Relaxed structures from a DFT study of interstitial H in amorphous In-Ga-Zn oxide (In:Ga:Zn = 1:2:1)

They can include metastable forms and reference structures, such as a clean host or a free molecule. Learned potentials proposed many of the starting structures, and made any amorphous part.

A periodic cell (Ga36HIn18O99Zn18, charge -1), relaxed in r2SCAN:
172
Lattice="12.8631 0 0 0 12.8631 0 0 0 12.8631" pbc="T T T"
Ga 9.644 11.443 0.024
O 5.194 12.338 0.099
In 4.02 1.207 0.188
O 9.818 5.125 0.347
Ga 1.944 5.959 0.296
O 3.569 5.06 0.433
In 3.143 9.649 0.391
O 12.525 9.818 0.405
O 7.094 9.868 0.422
O 11.949 7.183 0.535
O 2.038 7.799 0.518
Zn 0.215 1.829 0.573
O 6.749 4.994 0.571
O 8.213 7.364 0.682
O 2.163 2.229 0.842
Ga 10.259 2.95 0.848
O 12.003 3.845 0.771
Ga 0.398 8.375 1.21
Ga 6.654 3.216 1.266
In 6.263 8.238 1.326
O 4.806 2.775 1.356
O 0.238 12.579 1.397
O 11.331 1.569 1.518
O 8.477 2.64 1.534
Ga 3.033 3.675 1.647
In 10.196 6.919 1.694
Ga 5.029 11.596 1.77
O 9.826 11.903 1.819
O 1.516 5 1.862
O 4.72 9.746 1.92
O 2.016 10.303 2.048
O 3.485 12.771 1.974
Ga 1.746 12.068 2.328
Ga 12.672 4.483 2.369
Ga 11.435 12.756 2.359
O 10.323 8.735 2.757
O 6.234 12.251 2.915
O 0.397 8.333 3.019
O 11.569 5.776 3.116
O 6.091 7.219 3.08
In 8.216 11.677 3.216
O 6.657 3.698 3.271
O 8.926 6.356 3.272
Zn 3.086 1.315 3.428
Zn 7.103 5.625 3.439
Zn 8.421 2.41 3.487
O 3.233 3.312 3.512
Zn 2.105 9.217 3.669
Ga 11.769 9.375 3.655
O 1.519 0.293 3.762
O 0.113 3.32 3.775
Zn 8.756 8.365 3.809
O 12.044 11.193 3.76
O 7.339 9.72 3.862
O 11.154 0.677 4.031
O 10.021 3.423 4.006
O 8.212 0.708 4.248
O 3.472 7.99 4.152
In 5.324 8.972 4.178
Ga 9.956 5.24 4.394
Ga 11.513 2.417 4.457
Zn 12.761 6.68 4.502
In 5.11 3.281 4.624
Zn 1.759 3.981 4.698
Zn 5.406 12.298 4.681
O 9.475 10.952 4.767
O 4.418 1.161 4.896
O 4.293 10.728 4.905
O 1.572 5.867 5.096
Zn 0.761 12.093 5.092
O 12.079 8.403 5.222
Ga 10.817 12.105 5.182
O 1.644 10.26 5.267
O 8.2 5.151 5.363
Ga 3.196 6.703 5.391
O 4.516 5.357 5.455
O 11.086 5.708 5.776
O 9.056 8.189 5.789
O 6.248 8.278 6.045
O 6.81 11.895 6.001
Ga 7.984 0.599 6.1
In 8.067 10.062 6.091
O 2.019 2.651 6.172
O 7.167 2.341 6.268
O 11.757 2.268 6.283
Ga 3.089 10.878 6.386
O 12.224 12.195 6.448
Ga 3.347 1.362 6.479
In 7.653 6.785 6.514
Zn 0.443 9.453 6.495
O 9.764 0.203 6.594
Zn 10.797 7.792 6.588
O 2.284 12.637 6.568
O 4.676 3.032 6.719
Zn 8.131 3.884 6.851
O 3.449 7.644 7.057
Ga 0.505 2.682 7.169
Ga 4.789 4.83 7.217
H 9.811 11.554 7.373
Ga 11.343 0.815 7.499
Ga 11.088 4.956 7.485
O 6.561 5.19 7.648
O 9.832 10.602 7.619
Ga 5.976 1.933 7.739
O 4.463 10.69 7.673
O 12.757 4.253 7.839
In 5.273 8.792 7.78
O 12.043 8.899 7.751
O 4.473 0.718 7.883
O 1.668 10.438 7.88
Ga 6.068 11.758 7.944
O 7.19 0.468 7.982
O 9.627 3.959 8.028
O 7.122 10.145 8.027
Ga 1.024 12.295 8.101
O 0.305 1.206 8.249
O 10.9 6.631 8.271
O 8.243 7.141 8.457
O 3.711 5.276 8.606
Ga 2.845 6.92 8.659
O 1.129 6.471 8.939
Ga 11.421 10.214 8.855
O 10.467 1.207 9.138
O 12.26 11.826 9.106
Zn 12.51 7.582 9.206
O 5.652 2.881 9.258
Zn 8.627 0.132 9.365
O 5.543 7.572 9.44
Ga 8.528 10.545 9.396
In 6.918 5.999 9.628
Ga 9.692 7.365 9.589
O 2.271 12.441 9.568
Ga 4.05 0.138 9.673
O 2.096 3.125 9.704
In 0.697 4.608 9.781
O 10.014 9.275 9.787
O 5.569 12.009 9.826
Zn 3.916 3.669 9.856
In 9.833 3.126 10.001
O 3.071 8.285 9.953
In 1.935 10.108 9.956
O 8.058 1.828 10.248
O 12.798 9.369 10.232
Zn 11.572 0.35 10.472
Zn 1.713 1.431 10.515
O 11.595 4.151 10.462
Ga 6.701 3.155 10.739
O 7.418 9.701 10.682
O 8.064 4.511 10.772
O 11.147 7.055 10.806
O 5.385 4.725 10.909
Ga 4.713 8.256 10.908
O 3.729 1.391 11.006
O 8.332 7.082 11.061
O 0.272 0.87 11.623
O 0.939 5.47 11.741
O 4.551 9.848 11.712
In 6.313 11.175 11.681
In 11.428 8.893 11.765
O 11.075 11.872 11.813
O 2.031 10.838 11.906
O 9.888 2.261 12.033
Ga 8.277 1.349 12.108
In 11.698 5.414 12.122
Ga 8.166 8.76 12.129
O 8.156 12.408 12.321
O 6.674 2.287 12.409
Ga 8.257 5.721 12.439
O 5.235 7.296 12.448
In 0.209 11.656 12.386
Ga 5.172 5.456 12.569
O 9.712 9.613 12.623

A periodic cell (Ga36HIn18O99Zn18, charge -1), relaxed in HSE06:
172
Lattice="12.8631 0 0 0 12.8631 0 0 0 12.8631" pbc="T T T"
Ga 9.643 11.452 0.02
O 5.224 12.346 0.099
In 4.04 1.199 0.188
O 9.803 5.198 0.331
Ga 1.925 5.946 0.304
O 3.554 5.056 0.434
In 3.128 9.631 0.383
O 12.525 9.797 0.39
O 7.074 9.871 0.413
O 11.933 7.178 0.549
O 2.026 7.785 0.524
Zn 0.232 1.776 0.574
O 6.735 5.003 0.559
O 8.181 7.385 0.68
O 2.177 2.208 0.837
O 11.936 3.846 0.802
Ga 10.257 2.889 0.863
Ga 0.383 8.358 1.206
O 4.816 2.774 1.337
Ga 6.664 3.23 1.259
In 6.234 8.243 1.301
O 0.253 12.552 1.395
O 11.345 1.518 1.493
O 8.485 2.683 1.57
Ga 3.025 3.661 1.632
In 10.178 6.917 1.697
Ga 5.051 11.583 1.755
O 9.815 11.901 1.819
O 1.494 4.97 1.851
O 4.714 9.745 1.897
O 2.029 10.3 2.036
O 3.504 12.759 1.957
Ga 1.769 12.06 2.315
Ga 12.648 4.477 2.376
Ga 11.444 12.724 2.368
O 10.322 8.724 2.761
O 6.247 12.228 2.911
O 0.396 8.348 3.012
O 11.564 5.777 3.13
O 6.101 7.249 3.065
In 8.223 11.696 3.233
O 6.63 3.716 3.281
O 8.928 6.358 3.282
Zn 3.106 1.297 3.416
Zn 7.101 5.644 3.441
Zn 8.409 2.434 3.517
O 3.224 3.303 3.494
Ga 11.767 9.379 3.646
O 1.54 0.276 3.748
Zn 2.116 9.216 3.66
O 12.033 11.198 3.74
O 0.095 3.32 3.781
Zn 8.756 8.371 3.819
O 7.345 9.734 3.911
O 11.157 0.684 4.024
O 10.018 3.428 4.052
O 3.486 7.998 4.162
In 5.341 8.966 4.191
O 8.204 0.719 4.261
Ga 9.957 5.25 4.41
Ga 11.507 2.417 4.479
Zn 12.762 6.692 4.495
In 5.073 3.303 4.605
Zn 1.749 3.977 4.691
Zn 5.427 12.295 4.681
O 9.484 10.975 4.764
O 4.421 1.168 4.894
O 4.312 10.723 4.901
O 1.575 5.872 5.08
Zn 0.775 12.095 5.087
O 12.085 8.419 5.215
Ga 10.821 12.125 5.183
O 1.657 10.264 5.263
O 8.206 5.177 5.381
O 4.499 5.351 5.448
Ga 3.194 6.706 5.388
O 11.083 5.72 5.794
O 9.052 8.205 5.802
O 6.216 8.225 6.05
O 6.831 11.899 6.006
Ga 7.994 0.603 6.117
In 8.095 10.084 6.091
O 2.028 2.661 6.187
O 7.214 2.336 6.327
O 11.772 2.255 6.295
Ga 3.103 10.884 6.371
O 12.231 12.201 6.429
Ga 3.353 1.366 6.474
In 7.663 6.801 6.528
Zn 0.452 9.458 6.491
O 9.774 0.205 6.608
Zn 10.806 7.796 6.585
O 2.297 12.636 6.563
O 4.711 3.04 6.693
Zn 8.142 3.908 6.868
O 3.428 7.636 7.059
Ga 0.51 2.683 7.178
Ga 4.804 4.832 7.204
H 9.829 11.552 7.364
Ga 11.363 0.8 7.512
Ga 11.098 4.968 7.501
O 9.847 10.602 7.597
O 4.478 10.679 7.65
Ga 5.979 1.931 7.748
O 6.56 5.209 7.654
O 12.057 8.895 7.749
In 5.261 8.781 7.764
O 4.452 0.751 7.894
O 12.758 4.244 7.862
O 1.675 10.442 7.879
Ga 6.087 11.73 7.949
O 7.165 0.448 7.994
O 9.646 3.969 8.043
O 7.131 10.123 8.008
Ga 1.042 12.293 8.1
O 0.326 1.2 8.245
O 10.902 6.639 8.284
O 8.253 7.124 8.463
O 3.716 5.278 8.583
Ga 2.833 6.909 8.655
Ga 11.416 10.209 8.838
O 1.129 6.459 8.983
O 10.488 1.213 9.147
O 12.249 11.827 9.066
Zn 12.505 7.579 9.211
Zn 8.638 0.14 9.343
O 5.65 2.887 9.262
O 5.541 7.589 9.434
Ga 8.524 10.537 9.399
In 6.913 6.019 9.625
Ga 9.691 7.37 9.596
O 2.275 12.426 9.566
Ga 4.05 0.125 9.664
O 2.093 3.144 9.765
Zn 3.916 3.691 9.84
In 0.681 4.6 9.81
O 10.009 9.277 9.77
O 5.552 11.979 9.817
O 3.065 8.285 9.939
In 1.914 10.091 9.946
In 9.842 3.127 9.997
O 8.066 1.854 10.224
O 12.78 9.38 10.228
Zn 11.59 0.324 10.466
Zn 1.737 1.419 10.531
O 11.582 4.159 10.481
Ga 6.706 3.183 10.732
O 7.412 9.709 10.684
O 8.05 4.538 10.762
O 11.14 7.067 10.816
O 5.378 4.739 10.906
Ga 4.699 8.257 10.9
O 3.734 1.348 11.019
O 8.317 7.102 11.059
O 0.289 0.837 11.622
O 4.541 9.837 11.722
In 6.301 11.167 11.672
O 0.903 5.458 11.767
In 11.417 8.897 11.76
O 11.087 11.866 11.824
O 2.011 10.797 11.892
O 9.861 2.271 12.037
Ga 8.266 1.344 12.061
In 11.67 5.417 12.136
Ga 8.156 8.773 12.132
O 8.163 12.412 12.297
O 6.699 2.309 12.4
Ga 8.239 5.75 12.431
O 5.206 7.292 12.442
In 0.211 11.634 12.393
Ga 5.154 5.455 12.566
O 9.706 9.625 12.604
